Relaxed structures from a DFT study of an O vacancy holding one H in amorphous In-Ga oxide (In:Ga = 1:1)

They can include metastable forms and reference structures, such as a clean host or a free molecule. Learned potentials proposed many of the starting structures, and made any amorphous part.

A periodic cell (Ga36HIn36O107, charge -1), relaxed in HSE06:
180
Lattice="13.1634 0 0 0 13.1634 0 0 0 13.1634" pbc="T T T"
In 8.657 6.789 0.169
O 11.755 3.157 0.418
O 11.811 10.769 0.408
In 0.679 10.12 0.486
Ga 8.535 12.184 0.532
Ga 2.111 0.445 0.632
O 7.418 5.183 0.632
O 2.571 9.192 0.626
O 6.703 12.626 0.798
O 10.262 5.53 0.89
O 10.349 8.139 0.868
O 10.144 0.094 1.093
O 1.516 12.005 1.133
O 3.864 0.769 1.23
O 1.137 1.893 1.242
O 6.161 2.66 1.241
O 9.301 2.824 1.452
Ga 5.535 5.422 1.466
In 2.748 7.329 1.616
Ga 5.925 8.575 1.67
In 4.867 12.027 1.69
Ga 4.442 2.43 1.812
O 3.98 4.246 1.818
O 4.816 7.125 1.872
O 7.614 7.775 1.889
O 9.12 11.111 1.928
Ga 10.811 3.834 1.955
Ga 11.125 6.785 2.115
In 11.259 11.601 2.287
In 9.079 9.217 2.532
O 5.678 10.202 2.514
Ga 9.738 1.125 2.557
O 1.805 5.772 2.65
O 0.274 10.211 2.636
In 7.609 3.342 2.769
O 11.868 5.145 2.785
O 12.813 12.797 2.928
O 7.986 1.252 2.966
O 6.598 5.219 3.048
Ga 1.264 11.831 3.037
In 0.164 1.632 3.095
O 11.205 2.278 3.108
O 3.23 11.534 3.112
Ga 2.704 4.192 3.207
O 12.617 7.508 3.261
O 9.783 7.361 3.377
O 2.443 8.457 3.422
Ga 8.064 6.302 3.512
O 3.92 2.304 3.566
Ga 0.238 5.744 3.6
O 1.051 3.459 3.742
O 9.162 4.749 3.787
Ga 0.669 8.938 3.911
O 10.667 10.088 3.897
O 5.533 12.647 3.856
O 10.273 13.004 3.948
Ga 3.253 9.986 4.115
O 7.69 9.483 4.16
Ga 6.327 10.821 4.228
O 1.743 0.25 4.286
In 3.767 0.367 4.542
In 7.175 0.669 4.735
O 6.574 2.783 4.658
O 3.578 4.609 4.769
O 1.618 10.441 4.933
In 11.037 8.229 4.983
Ga 4.834 3.282 5.133
O 4.801 9.938 5.136
In 10.835 1.556 5.152
O 7.744 6.99 5.242
In 9.644 11.433 5.225
O 7.614 11.822 5.214
O 12.842 1.59 5.261
O 0.705 5.582 5.397
Ga 9.937 4.986 5.515
O 8.927 1.716 5.749
O 12.976 8.647 5.655
In 0.437 3.506 5.846
Ga 8.055 8.727 5.774
H 2.556 7.834 5.913
Ga 1.037 0.431 6.042
O 4.382 1.718 6.047
O 11.137 3.602 5.954
In 3.038 6.174 5.964
O 11.064 6.413 5.983
O 5.094 6.922 6.073
O 9.689 9.38 6.36
Ga 6.752 5.958 6.501
Ga 5.049 8.668 6.483
O 5.651 4.346 6.599
O 8.399 4.871 6.571
O 13.044 12.328 6.617
In 0.459 10.352 6.711
In 7.417 3.067 6.794
O 6.968 0.911 6.855
O 1.572 2.035 6.912
O 2.85 12.667 6.866
O 10.12 12.691 6.927
O 6.79 9.118 7.023
In 13.036 6.636 7.176
Ga 8.883 0.792 7.508
In 3.355 1.338 7.786
O 13.074 4.253 7.812
O 2.893 5.091 7.77
O 4.124 9.167 7.988
In 11.169 3.371 8.076
O 5.575 11.493 8.092
O 9.269 2.495 8.24
O 11.98 10.379 8.229
In 3.372 11.126 8.212
O 6.484 6.325 8.333
In 11.784 12.535 8.299
Ga 6.289 13.153 8.274
In 4.85 5.053 8.546
O 1.516 10.172 8.461
In 10.173 9.464 8.615
Ga 6.739 10.143 8.585
O 11.804 1.498 8.723
O 11.888 7.731 8.698
O 6.852 3.377 8.86
O 5.084 1.136 8.983
O 9.244 7.644 8.993
O 7.938 0.209 9.051
Ga 1.953 6.515 9.096
In 1.247 3.546 9.206
O 8.417 10.466 9.185
O 10.439 4.881 9.322
O 2.546 2.011 9.563
Ga 10.688 6.67 9.593
O 3.833 6.723 9.721
Ga 4.353 8.452 9.71
O 0.273 12.908 9.738
In 0.06 9.322 9.799
In 8.659 3.679 9.913
In 7.519 7.129 9.935
O 6.206 8.856 9.885
O 10.588 12.112 10.013
O 3.296 12.207 10.026
Ga 5.757 2.493 10.063
O 4.546 3.878 10.243
Ga 12.527 1.231 10.412
O 1.78 5.14 10.352
O 1.08 7.659 10.445
In 8.587 12.198 10.571
O 0.06 2.845 10.849
O 6.343 11.606 10.846
Ga 1.601 12.228 10.777
O 7.838 5.344 10.94
O 3.624 9.597 10.855
O 11.361 9.495 10.95
Ga 3.14 1.813 11.282
Ga 4.709 12.311 11.268
O 6.92 2.829 11.53
O 9.959 3.253 11.471
O 10.788 6.764 11.478
O 0.634 10.821 11.481
O 4.872 1.047 11.579
In 3.426 5.068 11.677
In 11.67 11.574 11.687
O 7.978 7.978 11.831
In 7.02 9.806 11.783
O 11.79 0.542 11.937
O 2.012 0.478 11.951
Ga 0.852 6.815 12.084
Ga 6.757 4.557 12.204
In 11.141 4.787 12.182
O 8.508 0.506 12.252
O 8.7 10.954 12.283
O 2.699 3.191 12.394
Ga 11.319 8.38 12.423
O 13.123 5.25 12.523
Ga 3.843 9.729 12.625
O 5.172 5.293 12.72
In 10.262 1.691 12.804
In 6.646 1.269 12.941
In 0.626 3.265 12.865
O 2.471 6.491 12.88
O 4.135 11.558 12.867
O 13.056 8.142 13.026
O 5.562 9.126 13.099

A periodic cell (Ga36HIn36O107, charge +1), relaxed in r2SCAN:
180
Lattice="13.1634 0 0 0 13.1634 0 0 0 13.1634" pbc="T T T"
In 8.662 6.779 0.186
O 11.775 10.692 0.343
O 11.749 3.136 0.443
In 0.685 10.105 0.467
Ga 8.549 12.171 0.534
O 7.438 5.162 0.649
O 2.583 9.159 0.624
Ga 2.103 0.4 0.687
O 6.699 12.574 0.799
O 10.277 5.517 0.87
O 10.34 8.134 0.863
O 10.148 0.079 1.107
O 1.463 11.977 1.176
O 3.855 0.756 1.273
O 1.132 1.848 1.305
O 6.114 2.686 1.266
O 9.269 2.797 1.433
Ga 5.512 5.412 1.485
In 2.755 7.297 1.608
Ga 5.92 8.57 1.681
In 4.849 11.996 1.701
Ga 4.387 2.452 1.818
O 3.951 4.276 1.841
O 4.813 7.123 1.893
O 7.602 7.742 1.908
O 9.108 11.104 1.934
Ga 10.766 3.803 1.98
Ga 11.114 6.768 2.112
In 11.266 11.549 2.259
In 9.079 9.204 2.521
O 5.657 10.183 2.535
Ga 9.703 1.092 2.581
O 1.818 5.729 2.627
O 0.202 10.163 2.583
In 7.575 3.352 2.783
O 11.809 5.103 2.814
O 7.936 1.257 2.957
O 12.778 12.741 3.016
In 0.13 1.587 3.137
O 11.168 2.242 3.137
O 6.549 5.225 3.074
O 3.203 11.518 3.126
Ga 1.223 11.77 3.102
O 12.617 7.457 3.191
Ga 2.697 4.153 3.267
O 9.777 7.344 3.371
O 2.409 8.4 3.433
Ga 0.223 5.678 3.513
Ga 8.033 6.326 3.464
O 3.832 2.388 3.591
O 0.98 3.477 3.737
O 9.134 4.733 3.703
Ga 0.606 8.881 3.838
O 5.516 12.666 3.837
O 10.68 10.067 3.875
O 10.215 12.972 3.957
Ga 3.22 9.956 4.12
O 7.707 9.527 4.158
Ga 6.309 10.83 4.246
O 1.725 0.283 4.321
In 3.751 0.382 4.521
In 7.143 0.676 4.74
O 6.498 2.82 4.697
O 1.521 10.467 4.831
O 3.436 4.638 4.921
In 10.979 8.252 4.997
O 4.771 9.984 5.146
In 10.826 1.461 5.196
Ga 4.765 3.329 5.208
O 7.728 7.02 5.195
In 9.594 11.393 5.214
O 12.844 1.568 5.325
O 0.722 5.63 5.309
O 7.56 11.835 5.279
Ga 9.894 4.939 5.429
O 12.984 8.541 5.639
O 8.894 1.74 5.737
In 0.401 3.513 5.818
In 2.948 6.471 5.758
H 2.874 8.252 5.837
Ga 8.05 8.748 5.776
O 11.129 3.595 5.905
O 10.985 6.388 5.934
Ga 1.062 0.436 6.1
O 4.322 1.736 6.069
O 5.06 6.907 6.058
Ga 6.735 5.989 6.429
O 9.672 9.435 6.362
O 8.347 4.853 6.479
Ga 4.992 8.67 6.455
O 13.059 12.303 6.612
O 5.576 4.379 6.719
In 0.448 10.303 6.663
In 7.379 3.062 6.782
O 6.928 0.926 6.86
O 2.784 12.675 6.904
O 10.15 12.756 6.897
O 1.534 2.116 7.038
In 12.914 6.527 6.967
O 6.752 9.111 6.991
Ga 8.863 0.808 7.492
O 1.832 6.486 7.579
In 3.356 1.317 7.839
O 13.039 4.337 7.773
In 11.118 3.41 8.027
O 4.219 9.153 8.056
O 5.53 11.494 8.083
O 9.241 2.511 8.241
O 12.037 10.298 8.204
In 3.366 11.094 8.235
O 6.711 6.426 8.267
In 11.816 12.532 8.263
Ga 6.285 13.128 8.268
O 1.555 10.066 8.393
Ga 6.652 10.104 8.554
O 11.869 1.55 8.698
O 12.313 7.442 8.72
In 5.344 4.999 8.801
O 6.818 3.348 8.907
In 10.157 9.756 8.859
O 5.079 1.082 9.023
O 9.501 7.78 8.982
O 7.929 0.255 9.052
In 1.067 3.35 9.181
O 8.276 10.502 9.241
O 10.401 4.927 9.279
Ga 2.143 6.529 9.343
O 2.492 1.925 9.618
Ga 10.869 6.688 9.558
O 4.031 6.592 9.674
Ga 4.465 8.377 9.736
In 0.144 9.255 9.763
O 0.198 12.86 9.797
In 8.663 3.689 9.934
In 7.755 7.214 9.899
O 6.28 8.812 9.919
O 10.518 11.882 9.865
O 3.272 12.172 10.059
Ga 5.758 2.372 10.163
O 1.928 4.933 10.185
O 4.552 3.787 10.275
Ga 12.451 1.21 10.437
O 1.238 7.626 10.513
In 8.529 12.252 10.593
Ga 1.578 12.201 10.809
O 0 2.805 10.924
O 7.7 5.354 10.854
O 11.391 9.417 10.87
O 3.635 9.486 10.851
O 6.333 11.62 10.881
Ga 3.103 1.753 11.325
Ga 4.696 12.296 11.295
O 10.886 6.748 11.447
O 9.974 3.264 11.465
O 0.639 10.747 11.454
O 4.864 1.044 11.61
O 6.956 2.806 11.569
In 11.628 11.508 11.628
In 3.421 4.937 11.732
O 11.589 0.461 11.847
O 8.147 8.023 11.819
In 7.07 9.809 11.783
O 1.961 0.437 12.002
Ga 6.761 4.544 12.226
In 11.186 4.777 12.185
Ga 0.864 6.815 12.163
O 8.48 0.509 12.267
O 8.778 10.966 12.261
Ga 11.306 8.381 12.425
O 2.704 3.106 12.484
O 0.03 5.207 12.495
Ga 3.865 9.681 12.619
O 5.171 5.268 12.743
In 10.208 1.708 12.838
In 0.623 3.216 12.945
O 2.515 6.451 12.853
O 4.09 11.527 12.873
In 6.637 1.26 13.022
O 13.053 8.132 13.022
O 5.602 9.101 13.091

A periodic cell (Ga36HIn36O107, charge +1), relaxed in HSE06:
180
Lattice="13.1634 0 0 0 13.1634 0 0 0 13.1634" pbc="T T T"
In 8.655 6.822 0.206
O 11.724 3.146 0.429
O 11.812 10.743 0.353
In 0.691 10.099 0.476
Ga 8.527 12.183 0.54
O 7.426 5.213 0.591
O 2.572 9.132 0.577
Ga 2.092 0.408 0.682
O 6.69 12.619 0.824
O 10.26 5.54 0.878
O 10.352 8.141 0.852
O 10.12 0.1 1.103
O 1.489 11.97 1.163
O 3.839 0.772 1.282
O 1.088 1.837 1.279
O 6.128 2.674 1.294
O 9.266 2.813 1.453
Ga 5.522 5.412 1.475
In 2.767 7.296 1.609
Ga 5.922 8.583 1.675
In 4.838 12.014 1.697
Ga 4.408 2.447 1.852
O 3.964 4.266 1.872
O 4.825 7.126 1.874
O 7.611 7.772 1.902
O 9.127 11.106 1.913
Ga 10.766 3.814 1.98
Ga 11.117 6.782 2.113
In 11.265 11.568 2.254
In 9.077 9.226 2.537
O 5.645 10.203 2.513
Ga 9.71 1.101 2.582
O 0.217 10.173 2.586
O 1.84 5.749 2.679
In 7.584 3.348 2.811
O 11.838 5.116 2.772
O 7.961 1.283 3.009
O 6.59 5.225 3.038
O 12.791 12.751 2.981
In 0.135 1.587 3.135
O 11.178 2.254 3.127
O 3.203 11.531 3.126
Ga 1.23 11.775 3.081
O 12.621 7.466 3.196
Ga 2.706 4.161 3.291
O 9.781 7.364 3.365
O 2.409 8.445 3.381
Ga 0.224 5.699 3.525
Ga 8.054 6.329 3.47
O 3.854 2.379 3.616
O 1.012 3.444 3.745
O 9.15 4.744 3.722
Ga 0.619 8.893 3.842
O 10.678 10.085 3.858
O 5.504 12.676 3.858
O 10.238 12.989 3.962
O 7.662 9.503 4.129
Ga 3.218 9.968 4.109
Ga 6.301 10.834 4.225
O 1.727 0.266 4.33
In 3.745 0.392 4.532
O 6.505 2.819 4.725
In 7.142 0.668 4.755
O 1.53 10.451 4.849
O 3.443 4.62 4.952
In 10.983 8.269 4.995
O 4.77 9.97 5.126
In 10.818 1.506 5.17
Ga 4.771 3.313 5.24
O 7.729 7.015 5.195
In 9.617 11.409 5.218
O 7.584 11.828 5.221
O 12.828 1.56 5.315
O 0.681 5.58 5.321
Ga 9.897 4.954 5.452
O 12.977 8.552 5.636
Ga 8.047 8.754 5.746
O 8.908 1.72 5.764
In 0.419 3.483 5.821
In 2.98 6.436 5.803
H 2.788 8.182 5.756
O 11.121 3.599 5.923
O 10.989 6.403 5.93
Ga 1.047 0.419 6.094
O 4.321 1.721 6.088
O 5.069 6.924 6.064
O 9.667 9.432 6.295
Ga 6.738 5.986 6.429
Ga 5.025 8.686 6.449
O 8.343 4.844 6.479
O 13.062 12.284 6.635
O 5.587 4.388 6.736
In 0.45 10.292 6.673
In 7.39 3.054 6.79
O 6.94 0.916 6.867
O 2.788 12.657 6.927
O 10.13 12.707 6.929
O 1.537 2.073 7.004
In 12.915 6.507 6.962
O 6.771 9.139 6.979
Ga 8.873 0.793 7.505
O 1.827 6.434 7.588
In 3.338 1.3 7.84
O 13.047 4.281 7.786
In 11.122 3.377 8.031
O 4.204 9.158 8.024
O 5.543 11.496 8.096
O 12.033 10.279 8.229
In 3.368 11.089 8.238
O 9.239 2.502 8.252
O 6.726 6.444 8.255
In 11.802 12.504 8.269
Ga 6.282 13.137 8.277
O 1.554 10.06 8.393
Ga 6.685 10.122 8.548
O 11.822 1.507 8.701
O 12.335 7.403 8.72
In 5.392 5.013 8.823
O 6.822 3.332 8.902
O 5.071 1.09 9.019
O 9.525 7.791 9.007
In 10.185 9.763 8.979
O 7.932 0.228 9.053
In 1.077 3.389 9.223
O 10.393 4.913 9.247
Ga 2.162 6.537 9.346
O 8.294 10.495 9.269
Ga 10.878 6.663 9.539
O 2.494 1.955 9.606
O 4.043 6.613 9.63
Ga 4.48 8.39 9.704
In 0.16 9.248 9.767
O 0.173 12.843 9.82
In 8.662 3.7 9.918
In 7.767 7.227 9.883
O 6.292 8.818 9.89
O 10.524 11.866 9.908
O 3.266 12.163 10.058
Ga 5.741 2.384 10.157
O 1.939 4.958 10.212
O 4.559 3.815 10.27
Ga 12.429 1.201 10.427
O 1.245 7.625 10.516
In 8.524 12.255 10.61
O 7.617 5.348 10.768
O 3.667 9.483 10.839
Ga 1.576 12.194 10.806
O 13.155 2.786 10.912
O 11.413 9.416 10.89
O 6.325 11.617 10.883
Ga 3.09 1.741 11.315
Ga 4.691 12.294 11.294
O 10.886 6.733 11.429
O 9.93 3.303 11.486
O 0.645 10.74 11.453
O 4.849 1.042 11.604
O 6.924 2.815 11.573
In 11.67 11.53 11.641
O 11.561 0.481 11.843
In 3.407 4.913 11.755
O 8.13 8.014 11.806
In 7.056 9.803 11.767
O 1.965 0.423 11.995
Ga 6.747 4.568 12.192
In 11.159 4.79 12.214
Ga 0.864 6.801 12.162
O 8.462 0.522 12.266
O 8.725 10.975 12.272
Ga 11.315 8.345 12.412
O 2.663 3.094 12.46
O 0.011 5.195 12.468
Ga 3.87 9.681 12.609
In 10.182 1.724 12.832
O 5.147 5.23 12.753
In 0.591 3.208 12.93
O 2.491 6.412 12.883
O 4.105 11.522 12.874
In 6.625 1.279 13.015
O 13.055 8.123 13.014
O 5.605 9.104 13.083

A periodic cell (Ga36HIn36O107, charge +1), relaxed in r2SCAN:
180
Lattice="13.1634 0 0 0 13.1634 0 0 0 13.1634" pbc="T T T"
In 8.664 6.76 0.154
O 11.742 3.11 0.429
In 0.712 10.074 0.445
O 11.825 10.699 0.39
Ga 8.534 12.189 0.516
Ga 2.12 0.433 0.603
O 7.493 5.125 0.741
O 2.63 9.185 0.714
O 10.275 5.507 0.846
O 10.399 8.116 0.84
O 6.697 12.594 0.781
O 10.142 0.081 1.082
O 1.501 11.985 1.063
O 3.851 0.766 1.25
O 6.086 2.711 1.236
O 1.119 1.842 1.264
O 9.261 2.79 1.399
Ga 5.537 5.435 1.537
In 2.768 7.261 1.539
Ga 5.922 8.589 1.697
In 4.866 12.03 1.705
Ga 4.349 2.479 1.772
O 3.929 4.32 1.822
Ga 10.751 3.816 1.944
O 4.811 7.144 1.922
O 7.602 7.751 1.883
O 9.061 11.111 1.918
Ga 11.131 6.763 2.093
In 11.202 11.604 2.241
Ga 9.686 1.123 2.544
In 9.078 9.204 2.485
O 0.423 10.136 2.63
O 5.625 10.195 2.562
O 1.855 5.83 2.738
In 7.565 3.358 2.755
O 11.818 5.118 2.778
O 7.919 1.25 2.919
Ga 1.247 11.845 2.941
O 12.78 12.756 2.894
In 0.099 1.621 3.08
O 11.145 2.268 3.12
O 6.533 5.234 3.125
O 3.174 11.518 3.111
O 12.647 7.47 3.236
Ga 2.706 4.189 3.288
O 9.769 7.343 3.335
O 3.815 2.388 3.546
Ga 0.221 5.636 3.55
Ga 8.032 6.322 3.48
O 2.567 8.386 3.53
O 0.96 3.526 3.697
O 9.128 4.721 3.7
O 10.696 10.084 3.813
O 5.49 12.661 3.835
O 10.217 12.976 3.919
Ga 0.59 8.899 3.959
H 2.842 7.676 4.146
O 7.707 9.515 4.145
Ga 3.279 10.098 4.229
Ga 6.334 10.837 4.242
O 1.708 0.228 4.254
In 3.733 0.425 4.512
In 7.134 0.691 4.721
O 6.503 2.803 4.658
O 3.441 4.593 4.935
In 10.931 8.264 4.948
O 1.627 10.238 5.038
In 10.803 1.47 5.178
O 12.821 1.533 5.239
Ga 4.78 3.325 5.176
O 7.699 7.021 5.21
O 4.813 9.983 5.221
In 9.61 11.402 5.203
O 7.574 11.849 5.248
Ga 9.857 4.894 5.441
O 0.583 5.54 5.39
O 8.88 1.747 5.715
O 12.893 8.54 5.691
In 0.378 3.453 5.835
Ga 8.056 8.748 5.771
O 11.129 3.584 5.945
O 10.866 6.402 5.907
Ga 1.03 0.378 6.033
O 4.342 1.734 6.05
O 5.013 6.936 6.068
In 2.912 6.22 6.181
O 9.679 9.45 6.307
O 8.329 4.853 6.496
Ga 6.717 5.979 6.462
Ga 5.069 8.665 6.539
O 13.02 12.261 6.574
O 5.589 4.375 6.653
O 6.927 0.928 6.85
In 7.353 3.067 6.804
In 0.416 10.271 6.752
O 2.802 12.657 6.846
O 1.515 2.018 6.919
In 12.724 6.505 6.917
O 10.139 12.761 6.887
O 6.808 9.108 7.048
Ga 8.854 0.818 7.482
In 3.314 1.329 7.796
O 13.059 4.359 7.82
In 11.135 3.381 8.076
O 2.85 5.15 8.076
O 4.168 9.12 8.076
O 5.546 11.498 8.077
O 9.199 2.534 8.219
In 3.383 11.109 8.203
O 6.584 6.358 8.314
O 12.03 10.291 8.264
In 11.801 12.527 8.266
Ga 6.261 13.158 8.264
O 1.563 10.126 8.454
Ga 6.695 10.147 8.59
O 11.777 1.5 8.707
In 5.041 4.971 8.691
O 12.291 7.419 8.694
O 6.756 3.427 8.915
O 7.912 0.272 9.047
O 5.055 1.134 8.985
O 9.448 7.782 9.015
In 10.178 9.743 8.987
In 1.245 3.613 9.227
O 10.361 4.931 9.231
O 8.312 10.544 9.257
Ga 2.351 6.408 9.423
Ga 10.827 6.675 9.535
O 2.476 2.006 9.569
O 0.255 12.899 9.718
Ga 4.464 8.445 9.811
In 0.179 9.271 9.807
In 8.632 3.707 9.92
O 4.137 6.654 9.941
In 7.677 7.161 9.902
O 6.288 8.853 9.927
O 10.541 11.891 9.913
O 3.299 12.203 10.022
Ga 5.752 2.412 10.152
Ga 12.536 1.25 10.388
O 4.494 3.765 10.353
O 1.302 7.611 10.363
O 1.803 5.089 10.592
In 8.538 12.283 10.589
Ga 1.598 12.22 10.758
O 0.033 2.875 10.862
O 11.408 9.42 10.891
O 3.627 9.571 10.902
O 6.342 11.624 10.877
O 7.869 5.38 11.005
Ga 3.14 1.811 11.263
Ga 4.7 12.302 11.285
O 10.012 3.231 11.396
O 10.928 6.721 11.414
O 0.645 10.786 11.447
O 4.885 1.052 11.581
O 6.973 2.826 11.562
In 11.652 11.535 11.674
O 11.698 0.492 11.835
O 8.139 8.026 11.808
In 7.091 9.82 11.791
O 1.988 0.478 11.925
In 3.515 4.919 11.882
Ga 0.907 6.696 12.006
In 11.179 4.752 12.169
O 8.487 0.526 12.255
Ga 6.836 4.532 12.294
O 8.796 10.984 12.255
Ga 11.364 8.317 12.399
O 2.739 3.072 12.538
O 13.147 5.23 12.65
Ga 3.883 9.722 12.67
In 10.244 1.695 12.79
O 5.273 5.335 12.797
O 2.533 6.483 12.832
In 0.623 3.224 12.909
O 13.153 8.125 12.861
O 4.107 11.565 12.886
In 6.633 1.277 13.002
O 5.618 9.132 13.111

A periodic cell (Ga36HIn36O107, charge +1), relaxed in HSE06:
180
Lattice="13.1634 0 0 0 13.1634 0 0 0 13.1634" pbc="T T T"
In 8.65 6.802 0.174
O 11.716 3.118 0.411
O 11.855 10.747 0.401
In 0.713 10.069 0.464
Ga 8.509 12.203 0.52
Ga 2.111 0.441 0.604
O 7.471 5.176 0.692
O 2.619 9.153 0.683
O 10.253 5.527 0.839
O 10.409 8.119 0.824
O 6.687 12.643 0.805
O 10.116 0.102 1.079
O 1.52 11.981 1.059
O 1.079 1.833 1.239
O 3.835 0.777 1.264
O 6.106 2.693 1.269
O 9.253 2.805 1.419
Ga 5.552 5.429 1.521
In 2.786 7.247 1.543
Ga 5.924 8.602 1.689
In 4.858 12.049 1.708
Ga 4.378 2.47 1.814
Ga 10.749 3.826 1.934
O 3.949 4.303 1.853
O 4.827 7.141 1.898
O 7.608 7.786 1.869
O 9.076 11.117 1.897
Ga 11.126 6.777 2.082
In 11.197 11.628 2.236
Ga 9.69 1.134 2.544
In 9.063 9.23 2.502
O 5.621 10.216 2.536
O 0.432 10.143 2.639
O 11.838 5.131 2.722
O 1.861 5.825 2.745
In 7.569 3.352 2.79
Ga 1.252 11.848 2.929
O 12.791 12.766 2.87
O 7.944 1.275 2.975
In 0.102 1.619 3.078
O 11.156 2.279 3.106
O 6.571 5.235 3.096
O 3.17 11.51 3.115
O 12.646 7.476 3.231
Ga 2.717 4.194 3.307
O 9.767 7.361 3.317
Ga 0.217 5.653 3.536
Ga 8.053 6.32 3.493
O 2.554 8.394 3.509
O 3.833 2.372 3.573
O 0.989 3.49 3.697
O 9.141 4.728 3.716
O 10.685 10.103 3.795
O 5.474 12.669 3.851
O 10.241 12.995 3.923
Ga 0.588 8.903 3.963
O 7.653 9.489 4.12
H 2.786 7.702 4.161
Ga 3.262 10.094 4.232
Ga 6.317 10.838 4.225
O 1.711 0.201 4.271
In 3.727 0.431 4.527
In 7.128 0.685 4.739
O 6.503 2.8 4.69
In 10.917 8.281 4.936
O 3.444 4.58 4.956
In 10.797 1.522 5.147
O 1.625 10.206 5.062
O 12.809 1.529 5.237
Ga 4.777 3.314 5.211
O 7.736 7.01 5.22
O 4.807 9.973 5.202
In 9.625 11.424 5.204
O 7.591 11.843 5.191
O 0.508 5.49 5.367
Ga 9.851 4.906 5.46
O 8.894 1.717 5.742
O 12.866 8.55 5.682
Ga 8.041 8.756 5.746
In 0.415 3.428 5.828
O 10.849 6.422 5.895
Ga 1.013 0.357 6.032
O 11.112 3.59 5.953
O 4.338 1.716 6.069
In 2.942 6.282 6.132
O 5.067 6.941 6.082
O 9.663 9.458 6.241
O 8.321 4.833 6.499
Ga 6.734 5.977 6.474
Ga 5.077 8.673 6.532
O 13.027 12.236 6.604
O 5.595 4.372 6.675
In 7.353 3.054 6.82
In 0.413 10.249 6.767
O 6.936 0.917 6.86
O 1.528 1.981 6.891
In 12.709 6.492 6.871
O 2.806 12.636 6.879
O 10.121 12.707 6.923
O 6.812 9.134 7.033
Ga 8.866 0.801 7.492
In 3.307 1.305 7.801
O 13.076 4.299 7.811
In 11.145 3.35 8.066
O 2.856 5.267 8.055
O 4.178 9.13 8.071
O 5.556 11.503 8.098
O 9.213 2.515 8.23
In 3.386 11.101 8.215
Ga 6.264 0.002 8.282
O 6.606 6.359 8.324
O 12.03 10.263 8.291
In 11.789 12.499 8.274
O 1.566 10.107 8.457
Ga 6.717 10.157 8.581
O 11.766 1.469 8.705
In 5.032 5.017 8.677
O 12.337 7.351 8.668
O 6.778 3.421 8.911
O 7.921 0.246 9.048
O 5.055 1.145 8.988
O 9.488 7.787 9.036
In 10.196 9.749 9.082
O 10.374 4.912 9.198
In 1.228 3.616 9.252
O 8.326 10.537 9.276
Ga 2.366 6.427 9.453
Ga 10.857 6.649 9.507
O 2.486 2.031 9.556
Ga 4.488 8.464 9.805
In 0.201 9.272 9.82
O 0.226 12.869 9.751
In 8.643 3.717 9.897
In 7.704 7.171 9.892
O 6.309 8.857 9.91
O 4.146 6.685 9.952
O 10.547 11.871 9.951
O 3.293 12.196 10.028
Ga 5.741 2.446 10.133
O 4.501 3.809 10.317
Ga 12.513 1.234 10.386
O 1.291 7.604 10.387
O 1.815 5.084 10.578
In 8.533 12.282 10.603
Ga 1.597 12.209 10.763
O 0.034 2.845 10.855
O 11.441 9.415 10.913
O 3.654 9.58 10.902
O 6.335 11.624 10.887
O 7.858 5.379 10.957
Ga 3.122 1.79 11.255
Ga 4.697 12.301 11.291
O 9.985 3.253 11.406
O 10.956 6.707 11.385
O 0.656 10.774 11.456
O 4.865 1.051 11.58
O 6.933 2.84 11.564
In 11.691 11.551 11.687
O 11.664 0.502 11.833
O 8.133 8.025 11.8
In 7.08 9.815 11.779
O 1.984 0.463 11.925
In 3.499 4.894 11.882
Ga 0.9 6.693 12.031
In 11.15 4.763 12.183
O 8.469 0.538 12.253
Ga 6.829 4.563 12.255
O 8.746 10.994 12.265
Ga 11.374 8.282 12.388
O 2.701 3.063 12.503
O 13.131 5.208 12.606
Ga 3.886 9.726 12.672
In 10.218 1.707 12.785
O 5.246 5.291 12.794
In 0.596 3.215 12.893
O 2.51 6.433 12.86
O 13.15 8.116 12.886
O 4.118 11.563 12.896
In 6.616 1.298 12.989
O 5.618 9.135 13.103
